Relaxed structures: P63/mmc MoSe2(0001) on Fm-3m K2SiF6(111)

3 cells of MoSe2(0001) on 1 of K2SiF6(111), with [01-10] along [10-1]; the film is strained by −2.5% and −2.5% in the plane and +1.7% along its normal. The learned potential PET-MAD placed the film on the substrate, for up to three pairs of terminations. DFT then relaxed up to 6 Å on each side of the interface, with the rest of the substrate held and the rest of the film rigid, and the same atoms of each slab alone.

The interface (24 F, 8 K, 12 Mo, 24 Se and 4 Si atoms), relaxed in r2SCAN+rVV10:
72
Lattice="5.5895 0 0 -2.7947 4.8406 0 0 0 56" pbc="T T F"
K -0.003 3.221 6.796
F 1.202 0.691 6.9
F 4.378 0.693 6.901
F 2.79 3.443 6.9
Si 2.79 4.837 7.856
F -0.004 1.377 8.849
F -1.604 4.145 8.85
F 1.594 4.147 8.851
K 2.792 1.609 9.064
K 0 0 11.357
F 2.795 0.226 11.518
F 1.593 2.307 11.518
F 3.996 2.307 11.518
Si 2.795 1.613 12.498
F 1.593 0.92 13.479
F 3.996 0.92 13.479
F 2.795 3.001 13.479
K 0 3.227 13.639
K 2.795 1.613 15.921
F 0 1.84 16.081
F -1.201 3.921 16.081
F 1.201 3.921 16.081
Si 0 3.227 17.062
F -1.201 2.534 18.043
F 1.201 2.534 18.043
F 0 4.614 18.043
K 0 0 18.203
K -0.013 3.248 20.492
F 1.206 0.682 20.687
F 4.398 0.729 20.678
F 2.763 3.472 20.695
Si -0.01 0.021 21.682
F 0.021 1.424 22.621
F -1.615 4.143 22.641
F 1.558 4.197 22.633
K 2.79 1.636 22.71
Se 2.091 0.026 25.867
Se -0.706 1.641 25.865
Se 2.09 3.255 25.867
Mo 3.954 0.028 27.551
Mo 1.157 1.641 27.55
Mo -1.636 3.254 27.551
Se 2.09 0.028 29.235
Se -0.705 1.641 29.236
Se 2.09 3.254 29.235
Se 3.957 0.028 32.497
Se 1.163 1.641 32.497
Se -1.632 3.255 32.497
Mo 2.094 0.028 34.184
Mo -0.701 1.642 34.184
Mo 2.094 3.255 34.184
Se 3.957 0.028 35.871
Se 1.163 1.641 35.871
Se -1.632 3.255 35.871
Se 2.094 0.028 39.169
Se -0.701 1.642 39.169
Se 2.094 3.255 39.169
Mo 3.957 0.028 40.855
Mo 1.163 1.641 40.855
Mo -1.632 3.255 40.855
Se 2.094 0.028 42.542
Se -0.701 1.642 42.542
Se 2.094 3.255 42.542
Se 3.965 0.031 45.843
Se 1.171 1.645 45.843
Se -1.624 3.258 45.843
Mo 2.102 0.032 47.518
Mo -0.693 1.645 47.518
Mo 2.101 3.259 47.518
Se 3.966 0.033 49.201
Se 1.172 1.646 49.201
Se -1.623 3.26 49.201

The strained slab of P63/mmc MoSe2(0001) alone (12 Mo and 24 Se atoms), relaxed in r2SCAN+rVV10:
36
Lattice="5.5895 0 0 -2.7947 4.8406 0 0 0 38.4" pbc="T T F"
Se 2.095 0.031 7.524
Se -0.7 1.644 7.525
Se 2.095 3.258 7.524
Mo 3.958 0.03 9.208
Mo 1.164 1.645 9.208
Mo -1.632 3.259 9.208
Se 2.095 0.031 10.894
Se -0.7 1.644 10.893
Se 2.095 3.258 10.894
Se 3.958 0.03 14.174
Se 1.163 1.643 14.174
Se -1.632 3.257 14.174
Mo 2.094 0.03 15.861
Mo -0.7 1.643 15.861
Mo 2.094 3.257 15.861
Se 3.958 0.03 17.548
Se 1.163 1.643 17.548
Se -1.632 3.257 17.548
Se 2.094 0.03 20.846
Se -0.7 1.643 20.846
Se 2.094 3.257 20.846
Mo 3.958 0.03 22.532
Mo 1.163 1.643 22.532
Mo -1.632 3.257 22.532
Se 2.094 0.03 24.219
Se -0.7 1.643 24.219
Se 2.094 3.257 24.219
Se 3.966 0.033 27.52
Se 1.171 1.646 27.52
Se -1.624 3.26 27.52
Mo 2.102 0.033 29.196
Mo -0.693 1.647 29.196
Mo 2.102 3.26 29.196
Se 3.967 0.034 30.878
Se 1.172 1.648 30.878
Se -1.623 3.261 30.878
